Relaxed structures: Fmmm Cs2P3(001) on R-3c Al2O3(01-12)

1 cell of Cs2P3(001) on 2 of Al2O3(01-12), with [1-10] along [20-2-1]; the film is strained by +2.5% and +0.8% in the plane and −0.8% along its normal. The learned potential PET-MAD placed the film on the substrate, for up to three pairs of terminations. DFT then relaxed up to 6 Å on each side of the interface, with the rest of the substrate held and the rest of the film rigid, and the same atoms of each slab alone.

The interface (40 Al, 12 Cs, 60 O and 18 P atoms), relaxed in r2SCAN+rVV10:
130
Lattice="4.7491 5.1145 0 -4.7491 5.1145 0 0 0 53.76" pbc="T T F"
O -0.766 3.574 6.515
O -1.608 6.132 6.513
O 3.141 6.132 6.513
O -0.766 8.689 6.515
Al -2.239 2.68 6.922
Al -0.135 5.237 6.922
Al 4.614 5.237 6.922
Al -2.239 7.795 6.922
O 0.93 1.597 7.428
O -3.304 4.154 7.428
O 1.445 4.154 7.428
O 0.93 6.712 7.428
Al 0.019 3.032 8.204
Al -2.392 5.589 8.203
Al 2.357 5.589 8.203
Al 0.019 8.146 8.204
O -1.639 2.291 8.652
O -0.735 4.849 8.653
O 4.014 4.849 8.653
O -1.639 7.406 8.652
O 0.736 3.118 9.93
O -3.111 5.676 9.929
O 1.638 5.676 9.929
O 0.736 8.232 9.93
Al -0.001 4.905 10.316
Al -2.373 7.463 10.315
Al 2.376 7.462 10.315
Al -0.001 10.02 10.316
O -0.92 1.233 11.023
O -1.454 3.791 11.023
O 3.295 3.791 11.023
O -0.92 6.348 11.023
Al 0 2.676 11.731
Al -2.375 5.233 11.731
Al 2.375 5.233 11.731
Al 0 7.79 11.731
O 1.647 1.909 12.086
O -4.022 4.466 12.086
O 0.727 4.466 12.086
O 1.647 7.023 12.086
O -0.727 2.763 13.432
O -1.647 5.32 13.432
O 3.102 5.32 13.432
O -0.727 7.878 13.432
Al 0 4.553 13.787
Al -2.374 7.11 13.787
Al 2.374 7.11 13.787
Al 0 9.668 13.787
O 1.454 3.438 14.495
O -3.829 5.995 14.495
O 0.92 5.995 14.495
O 1.454 8.553 14.495
Al 0 2.323 15.203
Al -2.374 4.881 15.203
Al 2.374 4.881 15.203
Al 0 7.438 15.203
O -0.727 4.114 15.558
O -1.647 6.671 15.558
O 3.102 6.671 15.558
O -0.727 9.228 15.558
O 0.727 2.411 16.903
O -3.102 4.968 16.903
O 1.647 4.968 16.903
O 0.727 7.525 16.903
Al 0 4.201 17.259
Al -2.374 6.758 17.259
Al 2.374 6.758 17.259
Al 0 9.315 17.259
O -1.453 3.083 17.954
O -0.92 5.641 17.952
O 3.829 5.641 17.955
O -1.454 8.2 17.953
Al -0.001 1.967 18.67
Al -2.374 4.523 18.666
Al 2.374 4.525 18.669
Al 0.001 7.081 18.664
O 0.734 3.755 19.061
O -3.107 6.313 19.057
O 1.641 6.312 19.06
O 0.733 8.87 19.057
O -0.73 2.019 20.341
O -1.638 4.57 20.33
O 3.103 4.582 20.34
O -0.732 7.133 20.327
Al 0.016 3.836 20.788
Al -2.388 6.399 20.778
Al 2.361 6.394 20.786
Al 0.011 8.95 20.78
O -3.819 5.275 21.535
O 1.442 2.721 21.553
O 0.929 5.276 21.561
O 1.448 7.831 21.554
Al -0.116 1.626 22.074
Al -2.251 4.205 22.06
Al 2.508 4.192 22.081
Al -0.138 6.754 22.067
O -0.774 3.298 22.486
O -1.611 5.861 22.455
O 3.14 5.865 22.486
O -0.763 8.418 22.455
Cs -1.925 2.359 25.352
P -4.163 5.018 26.505
P 3.474 4.961 27.602
P -2.301 5.05 27.596
Cs 0.644 2.785 28.682
Cs 0.512 7.241 28.715
P -2.302 4.968 29.747
P 3.471 5.066 29.752
P -4.163 5.013 30.838
Cs -1.787 2.45 32.398
Cs -1.791 7.567 32.396
P 0.588 5.014 33.956
P -1.267 5.003 35.041
P 2.447 5.01 35.04
Cs 0.6 2.093 36.111
Cs 0.58 7.926 36.11
P -1.27 5 37.184
P 2.444 5.014 37.183
P 0.586 5.013 38.266
Cs -1.79 2.453 39.824
Cs -1.787 7.565 39.826
P -4.161 5.014 41.384
P -2.303 4.973 42.475
P 3.479 5.023 42.475
Cs 0.644 2.81 43.535
Cs 0.539 7.204 43.533
P -2.316 5.005 44.617
P 3.484 5.018 44.618
P -4.165 5.002 45.693
Cs -1.781 2.446 47.026

The strained slab of Fmmm Cs2P3(001) alone (12 Cs and 18 P atoms), relaxed in r2SCAN+rVV10:
30
Lattice="4.7491 5.1145 0 -4.7491 5.1145 0 0 0 35.84" pbc="T T F"
Cs -1.786 2.433 7.111
P -4.176 4.97 8.319
P -2.311 5.02 9.409
P 3.459 4.973 9.411
Cs 0.653 2.752 10.511
Cs 0.498 7.212 10.509
P -2.308 4.897 11.559
P 3.458 5.037 11.563
P -4.171 4.994 12.649
Cs -1.796 2.431 14.209
Cs -1.799 7.548 14.206
P 0.58 4.995 15.767
P -1.276 4.984 16.852
P 2.439 4.991 16.851
Cs 0.591 2.074 17.922
Cs 0.572 7.907 17.921
P -1.279 4.981 18.995
P 2.436 4.995 18.993
P 0.578 4.994 20.077
Cs -1.799 2.433 21.634
Cs -1.796 7.546 21.637
P -4.169 4.995 23.194
P -2.312 4.954 24.285
P 3.47 5.004 24.286
Cs 0.636 2.791 25.346
Cs 0.53 7.185 25.344
P -2.325 4.986 26.427
P 3.476 4.999 26.429
P -4.173 4.982 27.503
Cs -1.79 2.427 28.837
